Relaxed point defects in Mg2Sn3Se8 (P213)

Each is one defect in a periodic cell, named by the atoms that it adds and removes. Nearby atoms may have rearranged, and its site needn't be the most stable one. Unless it was free, the lattice is the bulk crystal's, which may come from another functional.

One interstitial Li atom (LiMg8Se32Sn12), relaxed in r2SCAN+rVV10 with the lattice free:
53
Lattice="11.0794 -0.0008 -0.0008 -0.0008 11.0794 0.0008 -0.0008 0.0008 11.0794" pbc="T T T"
Sn 6.84 1.293 1.287
Mg 9.78 4.185 1.346
Sn 1.275 6.8 1.321
Se 9.709 6.909 1.326
Se 6.917 9.659 1.332
Sn 4.19 9.757 1.278
Se 4.184 1.323 1.388
Se 9.608 1.44 1.408
Se 7.036 4.014 1.416
Se 1.425 4.136 1.353
Se 4.049 6.984 1.462
Se 1.478 9.555 1.452
Se 7.049 1.449 4.036
Se 9.613 4.01 4.04
Se 1.477 6.974 4.032
Se 4.058 9.554 4.033
Sn 9.835 1.246 4.095
Se 1.394 1.356 4.145
Se 4.178 4.115 4.137
Sn 6.894 4.236 4.141
Se 6.896 6.874 4.085
Se 9.676 9.667 4.116
Sn 4.233 6.842 4.235
Mg 1.331 9.702 4.18
Mg 0.027 5.487 5.505
Mg 5.545 11.027 5.483
Sn 1.415 1.198 6.804
Se 9.765 1.268 6.824
Se 6.888 4.169 6.829
Mg 6.846 6.869 6.81
Sn 9.785 9.618 6.755
Sn 4.222 4.193 6.851
Se 4.122 6.849 6.881
Se 1.364 9.639 6.914
Se 4.102 1.425 6.998
Se 1.474 3.984 7.007
Se 9.591 6.93 6.982
Se 7.021 9.562 6.977
Li 8.321 2.711 8.268
Se 9.582 9.558 9.541
Se 1.47 1.42 9.568
Se 4.094 3.997 9.572
Se 7.017 6.939 9.554
Mg 4.163 1.253 9.743
Se 6.864 1.272 9.701
Se 9.76 4.145 9.725
Se 1.372 6.855 9.673
Se 4.157 9.608 9.694
Sn 6.796 9.663 9.695
Sn 1.369 4.139 9.793
Sn 9.738 6.81 9.75
Mg 0.005 11.006 11.045
Mg 5.524 5.508 11.065
